Relaxed structures: P63/mmc AuSn(0001) on Pm-3m SrTiO3(110)

5 cells of AuSn(0001) on 4 of SrTiO3(110), with [1-100] along [001]; the film is strained by +4.0% and +1.8% in the plane and −1.7% along its normal. The learned potential PET-MAD placed the film on the substrate, for up to three pairs of terminations. DFT then relaxed up to 6 Å on each side of the interface, with the rest of the substrate held and the rest of the film rigid, and the same atoms of each slab alone.

The interface (25 Au, 84 O, 25 Sn, 28 Sr and 28 Ti atoms), relaxed in r2SCAN+rVV10:
190
Lattice="-7.804 0 0 -3.902 -11.0365 0 0 0 46.08" pbc="T T F"
O -9.752 -6.598 6.723
O -5.85 -6.598 6.723
O -5.85 -1.08 6.723
O -1.948 -1.08 6.723
O -7.802 -8.435 7.629
O -3.9 -8.435 7.629
O -7.802 -2.916 7.629
O -3.9 -2.916 7.629
Sr -7.802 -10.961 7.805
Sr -3.901 -10.961 7.805
Ti -9.754 -8.003 7.752
Ti -5.852 -8.003 7.752
Sr -7.802 -5.443 7.805
Sr -3.901 -5.443 7.805
Ti -5.852 -2.485 7.752
Ti -1.95 -2.485 7.752
O -9.754 -9.834 9.042
O -5.852 -9.834 9.042
O -5.852 -4.316 9.042
O -1.95 -4.316 9.042
O -9.755 -7.072 9.302
O -5.854 -7.072 9.302
O -5.854 -1.554 9.302
O -1.952 -1.554 9.302
Ti -9.753 -10.971 10.529
Ti -5.851 -10.971 10.529
O -7.804 -5.535 10.537
Ti -5.851 -5.453 10.529
O -3.902 -5.535 10.537
Ti -1.949 -5.453 10.529
O -7.804 -0.017 10.537
O -3.902 -0.017 10.537
Sr -7.803 -8.243 10.575
Sr -3.901 -8.243 10.575
Sr -7.803 -2.725 10.575
Sr -3.901 -2.725 10.575
O -9.755 -9.657 11.922
O -5.853 -9.657 11.922
O -9.755 -6.898 11.922
O -5.853 -6.898 11.922
O -5.853 -4.139 11.922
O -1.951 -4.139 11.922
O -5.853 -1.38 11.922
O -1.951 -1.38 11.922
Ti -9.755 -8.277 13.301
O -7.804 -8.277 13.301
Ti -5.853 -8.277 13.301
O -3.902 -8.277 13.301
Sr -7.804 -5.518 13.301
Sr -3.902 -5.518 13.301
O -7.804 -2.759 13.301
Ti -5.853 -2.759 13.301
O -3.902 -2.759 13.301
Ti -1.951 -2.759 13.301
Sr -3.902 0 13.301
Sr 0 0 13.301
O -9.755 -9.657 14.681
O -5.853 -9.657 14.681
O -9.755 -6.898 14.681
O -5.853 -6.898 14.681
O -5.853 -4.139 14.681
O -1.951 -4.139 14.681
O -5.853 -1.38 14.681
O -1.951 -1.38 14.681
Sr -7.804 -8.277 16.061
Sr -3.902 -8.277 16.061
O -7.804 -5.518 16.061
Ti -5.853 -5.518 16.061
O -3.902 -5.518 16.061
Ti -1.951 -5.518 16.061
Sr -7.804 -2.759 16.061
Sr -3.902 -2.759 16.061
Ti -5.853 0 16.061
O -3.902 0 16.061
Ti -1.951 0 16.061
O 0 0 16.061
O -9.755 -9.657 17.44
O -5.853 -9.657 17.44
O -9.755 -6.898 17.44
O -5.853 -6.898 17.44
O -5.853 -4.139 17.44
O -1.951 -4.139 17.44
O -5.853 -1.38 17.44
O -1.951 -1.38 17.44
Ti -9.755 -8.277 18.82
O -7.804 -8.277 18.82
Ti -5.853 -8.277 18.82
O -3.902 -8.277 18.82
Sr -7.804 -5.518 18.82
Sr -3.902 -5.518 18.82
O -7.804 -2.759 18.82
Ti -5.853 -2.759 18.82
O -3.902 -2.759 18.82
Ti -1.951 -2.759 18.82
Sr -3.902 0 18.82
Sr 0 0 18.82
O -5.862 -1.329 20.146
O -9.754 -6.871 20.166
O -5.848 -6.848 20.16
O -1.945 -1.345 20.154
O -9.748 -9.619 20.295
O -5.857 -9.614 20.301
O -5.847 -4.086 20.327
O -1.953 -4.107 20.287
Sr -7.794 -8.285 21.507
Sr -3.908 -8.278 21.501
Sr -7.84 -2.778 21.526
Sr -3.865 -2.767 21.538
Ti -5.852 -0.003 21.548
O -7.795 -5.559 21.61
O -3.902 -5.563 21.623
Ti -5.85 -5.513 21.59
Ti -1.948 -5.493 21.592
O -3.906 -0.063 21.596
O -7.799 -0.022 21.61
Ti -1.96 -0.008 21.603
O -5.861 -7.168 22.793
O -9.742 -7.122 22.82
O -5.867 -1.641 22.781
O -1.918 -1.619 22.797
O -1.938 -4.397 23.147
O -9.735 -9.962 23.18
O -5.888 -9.938 23.182
O -5.844 -4.466 23.247
Ti -9.755 -8.264 24.195
Ti -5.833 -8.222 24.234
Ti -5.875 -2.734 24.192
O -7.793 -8.456 24.343
O -3.922 -8.517 24.262
O -7.782 -2.94 24.312
O -3.89 -2.921 24.296
Ti -1.967 -2.667 24.336
Sr -7.79 -0.087 24.291
Sr -7.853 -5.602 24.425
Sr -3.836 -5.537 24.427
Sr -3.931 -0.053 24.396
O -5.816 -6.768 25.45
O -1.963 -1.195 25.42
O -9.843 -7.026 25.544
O -5.857 -1.372 25.482
Sn -1.714 -4.029 27.181
Sn -5.685 -10.984 27.299
Sn -9.579 -8.211 27.36
Sn -5.613 -6.498 27.519
Sn -5.599 -1.824 27.506
Au -4.276 -4.172 28.149
Au -8.211 -10.576 28.185
Au -4.284 -8.732 28.281
Au -8.176 -6.124 28.351
Au -8.17 -1.97 28.41
Sn -6.83 -8.61 29.849
Sn -2.875 -6.277 29.831
Sn -2.876 -2.043 29.835
Sn -10.715 -10.777 29.854
Sn -6.871 -4.134 29.852
Au -8.141 -10.848 31.055
Au -4.255 -8.518 31.092
Au -8.126 -6.435 31.139
Au -4.307 -4.157 31.065
Au -8.134 -1.937 31.18
Sn -5.59 -10.79 32.498
Sn -9.492 -8.583 32.498
Sn -5.59 -6.376 32.498
Sn -1.688 -4.169 32.498
Sn -5.59 -1.961 32.498
Au -8.174 -10.79 33.873
Au -4.272 -8.583 33.873
Au -8.174 -6.375 33.873
Au -4.272 -4.168 33.873
Au -8.174 -1.961 33.873
Sn -10.75 -10.784 35.3
Sn -6.848 -8.577 35.3
Sn -2.946 -6.37 35.3
Sn -6.848 -4.163 35.3
Sn -2.946 -1.955 35.3
Au -8.174 -10.78 36.614
Au -4.272 -8.572 36.614
Au -8.174 -6.365 36.614
Au -4.272 -4.158 36.614
Au -8.174 -1.951 36.614
Sn -5.597 -10.796 38.263
Sn -9.499 -8.589 38.263
Sn -5.597 -6.382 38.263
Sn -1.695 -4.175 38.263
Sn -5.597 -1.967 38.263
Au -8.176 -10.802 39.354
Au -4.274 -8.594 39.354
Au -8.176 -6.387 39.354
Au -4.274 -4.18 39.354
Au -8.176 -1.972 39.354

The strained slab of P63/mmc AuSn(0001) alone (25 Au and 25 Sn atoms), relaxed in r2SCAN+rVV10:
50
Lattice="-7.804 0 0 -3.902 -11.0365 0 0 0 25.6" pbc="T T F"
Sn -5.456 -10.712 6.707
Sn -9.358 -8.505 6.707
Sn -5.456 -6.298 6.707
Sn -1.554 -4.09 6.707
Sn -5.456 -1.883 6.707
Au -8.051 -10.719 7.813
Au -4.149 -8.512 7.813
Au -8.051 -6.305 7.813
Au -4.149 -4.097 7.813
Au -8.051 -1.89 7.813
Sn -10.643 -10.738 9.224
Sn -6.741 -8.531 9.224
Sn -2.839 -6.324 9.224
Sn -6.741 -4.116 9.224
Sn -2.839 -1.909 9.224
Au -8.097 -10.766 10.623
Au -4.194 -8.559 10.623
Au -8.097 -6.352 10.623
Au -4.195 -4.144 10.623
Au -8.097 -1.937 10.623
Sn -5.52 -10.797 11.987
Sn -9.422 -8.59 11.987
Sn -5.52 -6.383 11.987
Sn -1.618 -4.176 11.987
Sn -5.52 -1.968 11.987
Au -8.104 -10.797 13.362
Au -4.202 -8.589 13.362
Au -8.104 -6.382 13.362
Au -4.202 -4.175 13.362
Au -8.104 -1.968 13.362
Sn -10.68 -10.791 14.79
Sn -6.778 -8.584 14.79
Sn -2.876 -6.377 14.79
Sn -6.778 -4.17 14.79
Sn -2.876 -1.962 14.79
Au -8.104 -10.787 16.103
Au -4.202 -8.579 16.103
Au -8.104 -6.372 16.103
Au -4.202 -4.165 16.103
Au -8.104 -1.957 16.103
Sn -5.526 -10.803 17.752
Sn -9.428 -8.596 17.752
Sn -5.526 -6.389 17.752
Sn -1.624 -4.181 17.752
Sn -5.526 -1.974 17.752
Au -8.105 -10.809 18.843
Au -4.203 -8.601 18.843
Au -8.105 -6.394 18.843
Au -4.203 -4.187 18.843
Au -8.105 -1.979 18.843

The interface (25 Au, 84 O, 25 Sn, 28 Sr and 28 Ti atoms), relaxed in r2SCAN+rVV10:
190
Lattice="-7.804 0 0 -3.902 -11.0365 0 0 0 46.08" pbc="T T F"
O -9.752 -6.598 6.839
O -5.85 -6.598 6.839
O -5.85 -1.08 6.839
O -1.948 -1.08 6.839
O -7.802 -8.435 7.745
O -3.9 -8.435 7.745
O -7.802 -2.916 7.745
O -3.9 -2.916 7.745
Sr -7.802 -10.961 7.921
Sr -3.901 -10.961 7.921
Ti -9.754 -8.003 7.868
Ti -5.852 -8.003 7.868
Sr -7.802 -5.443 7.921
Sr -3.901 -5.443 7.921
Ti -5.852 -2.485 7.868
Ti -1.95 -2.485 7.868
O -9.754 -9.834 9.158
O -5.852 -9.834 9.158
O -5.852 -4.316 9.158
O -1.95 -4.316 9.158
O -9.755 -7.072 9.418
O -5.854 -7.072 9.418
O -5.854 -1.554 9.418
O -1.952 -1.554 9.418
Ti -9.753 -10.971 10.645
Ti -5.851 -10.971 10.645
Ti -5.851 -5.453 10.645
Ti -1.949 -5.453 10.645
Sr -7.803 -8.243 10.691
Sr -3.901 -8.243 10.691
O -7.804 -5.535 10.653
O -3.902 -5.535 10.653
Sr -7.803 -2.725 10.691
Sr -3.901 -2.725 10.691
O -7.804 -0.017 10.653
O -3.902 -0.017 10.653
O -9.755 -9.657 12.038
O -5.853 -9.657 12.038
O -9.755 -6.898 12.038
O -5.853 -6.898 12.038
O -5.853 -4.139 12.038
O -1.951 -4.139 12.038
O -5.853 -1.38 12.038
O -1.951 -1.38 12.038
Ti -9.755 -8.277 13.418
O -7.804 -8.277 13.418
Ti -5.853 -8.277 13.418
O -3.902 -8.277 13.418
Sr -7.804 -5.518 13.418
Sr -3.902 -5.518 13.418
O -7.804 -2.759 13.418
Ti -5.853 -2.759 13.418
O -3.902 -2.759 13.418
Ti -1.951 -2.759 13.418
Sr -3.902 0 13.418
Sr 0 0 13.418
O -9.755 -9.657 14.797
O -5.853 -9.657 14.797
O -9.755 -6.898 14.797
O -5.853 -6.898 14.797
O -5.853 -4.139 14.797
O -1.951 -4.139 14.797
O -5.853 -1.38 14.797
O -1.951 -1.38 14.797
Sr -7.804 -8.277 16.177
Sr -3.902 -8.277 16.177
O -7.804 -5.518 16.177
Ti -5.853 -5.518 16.177
O -3.902 -5.518 16.177
Ti -1.951 -5.518 16.177
Sr -7.804 -2.759 16.177
Sr -3.902 -2.759 16.177
Ti -5.853 0 16.177
O -3.902 0 16.177
Ti -1.951 0 16.177
O 0 0 16.177
O -9.755 -9.657 17.556
O -5.853 -9.657 17.556
O -9.755 -6.898 17.556
O -5.853 -6.898 17.556
O -5.853 -4.139 17.556
O -1.951 -4.139 17.556
O -5.853 -1.38 17.556
O -1.951 -1.38 17.556
Ti -9.755 -8.277 18.936
O -7.804 -8.277 18.936
Ti -5.853 -8.277 18.936
O -3.902 -8.277 18.936
Sr -7.804 -5.518 18.936
Sr -3.902 -5.518 18.936
O -7.804 -2.759 18.936
Ti -5.853 -2.759 18.936
O -3.902 -2.759 18.936
Ti -1.951 -2.759 18.936
Sr -3.902 0 18.936
Sr 0 0 18.936
O -9.755 -6.845 20.229
O -5.855 -6.892 20.257
O -5.851 -1.357 20.273
O -1.955 -1.353 20.253
O -9.756 -9.619 20.4
O -5.853 -9.635 20.377
O -5.86 -4.126 20.352
O -1.943 -4.104 20.383
Ti -9.756 -11.03 21.737
Ti -5.847 -10.994 21.709
Sr -7.774 -8.283 21.661
Sr -3.929 -8.289 21.654
O -7.811 -5.57 21.698
O -3.896 -5.55 21.673
Ti -5.851 -5.497 21.707
Ti -1.956 -5.495 21.665
Sr -7.76 -2.753 21.665
Sr -3.945 -2.758 21.663
O -7.802 -0.037 21.702
O -3.906 -0.026 21.713
O -9.769 -7.147 22.829
O -5.824 -7.099 22.929
O -5.847 -1.576 22.942
O -1.957 -1.601 22.884
O -5.843 -9.899 23.231
O -1.961 -4.378 23.235
O -5.855 -4.34 23.158
O -9.766 -9.875 23.276
Ti -9.767 -8.126 24.331
Ti -1.949 -2.653 24.32
O -7.817 -8.37 24.411
Sr -7.769 -5.488 24.398
Sr -3.961 -5.469 24.428
O -7.828 -2.918 24.446
Sr -7.8 -11.035 24.477
O -3.875 -8.401 24.48
Ti -5.85 -8.091 24.503
O -3.889 -2.91 24.465
Ti -5.858 -2.577 24.541
Sr -3.914 -10.989 24.556
O -9.77 -6.554 25.348
O -1.953 -1.244 25.521
O -5.868 -6.69 25.551
O -5.876 -1.173 25.559
Au -5.943 -4.361 26.961
Au -8.693 -9.293 27.075
Au -5.906 -9.459 27.216
Au -10.08 -6.831 27.386
Au -2.159 -2.023 27.467
Sn -3.419 -9.493 28.209
Sn -7.553 -2.823 28.425
Sn -7.479 -7.157 28.513
Sn -3.784 -4.884 28.537
Sn -4.121 -0.461 28.52
Au -6.388 -5.007 29.849
Au -6.54 -0.655 29.78
Au -6.666 -9.436 29.925
Au -2.614 -7.314 29.931
Au -2.567 -2.847 29.92
Sn -1.265 -0.607 31.146
Sn -5.209 -7.268 31.203
Sn -9.036 -5.068 31.201
Sn -9.165 -9.515 31.288
Sn -5.225 -2.833 31.286
Au -6.589 -9.497 32.627
Au -2.687 -7.289 32.627
Au -6.589 -5.082 32.627
Au -2.687 -2.875 32.627
Au -6.589 -0.667 32.627
Sn -4.005 -9.497 34
Sn -7.907 -7.29 34
Sn -4.005 -5.083 34
Sn -7.907 -2.875 34
Sn -4.005 -0.668 34
Au -6.587 -9.496 35.387
Au -2.684 -7.289 35.387
Au -6.587 -5.082 35.387
Au -2.685 -2.874 35.387
Au -6.587 -0.667 35.387
Sn -9.168 -9.492 36.761
Sn -5.266 -7.285 36.761
Sn -9.168 -5.077 36.761
Sn -5.266 -2.87 36.761
Sn -1.364 -0.663 36.761
Au -6.587 -9.487 38.213
Au -2.685 -7.279 38.213
Au -6.587 -5.072 38.213
Au -2.685 -2.865 38.213
Au -6.587 -0.658 38.213
Sn -4.01 -9.488 39.234
Sn -7.912 -7.28 39.234
Sn -4.01 -5.073 39.234
Sn -7.912 -2.866 39.234
Sn -4.01 -0.658 39.234

The strained slab of P63/mmc AuSn(0001) alone (25 Au and 25 Sn atoms), relaxed in r2SCAN+rVV10:
50
Lattice="-7.804 0 0 -3.902 -11.0365 0 0 0 25.6" pbc="T T F"
Sn -9.076 -9.167 7.074
Sn -9.114 -4.815 7.054
Sn -1.269 -0.421 7.114
Sn -5.099 -7.024 7.227
Sn -5.123 -2.552 7.194
Au -7.747 -6.978 7.923
Au -7.762 -2.655 7.912
Au -3.819 -9.308 8.025
Au -3.841 -0.295 8.007
Au -3.826 -4.783 8.088
Au -6.418 -9.145 9.115
Au -2.502 -7.075 9.106
Au -6.454 -4.818 9.109
Au -2.508 -2.535 9.113
Au -6.422 -0.514 9.111
Sn -9.005 -9.29 10.532
Sn -9.015 -4.849 10.53
Sn -1.197 -0.412 10.542
Sn -5.096 -7.045 10.575
Sn -5.096 -2.667 10.569
Au -6.458 -9.288 11.893
Au -2.556 -7.081 11.893
Au -6.458 -4.874 11.893
Au -2.556 -2.667 11.893
Au -6.458 -0.459 11.893
Sn -3.874 -9.289 13.266
Sn -7.776 -7.082 13.266
Sn -3.874 -4.874 13.266
Sn -7.776 -2.667 13.266
Sn -3.874 -0.46 13.266
Au -6.456 -9.288 14.653
Au -2.554 -7.08 14.653
Au -6.456 -4.873 14.653
Au -2.554 -2.666 14.653
Au -6.456 -0.459 14.653
Sn -9.037 -9.284 16.026
Sn -5.135 -7.077 16.026
Sn -9.037 -4.869 16.026
Sn -5.135 -2.662 16.026
Sn -1.233 -0.455 16.026
Au -6.457 -9.278 17.479
Au -2.554 -7.071 17.479
Au -6.457 -4.864 17.479
Au -2.554 -2.657 17.479
Au -6.457 -0.449 17.479
Sn -3.879 -9.279 18.5
Sn -7.781 -7.072 18.5
Sn -3.879 -4.865 18.5
Sn -7.781 -2.658 18.5
Sn -3.879 -0.45 18.5
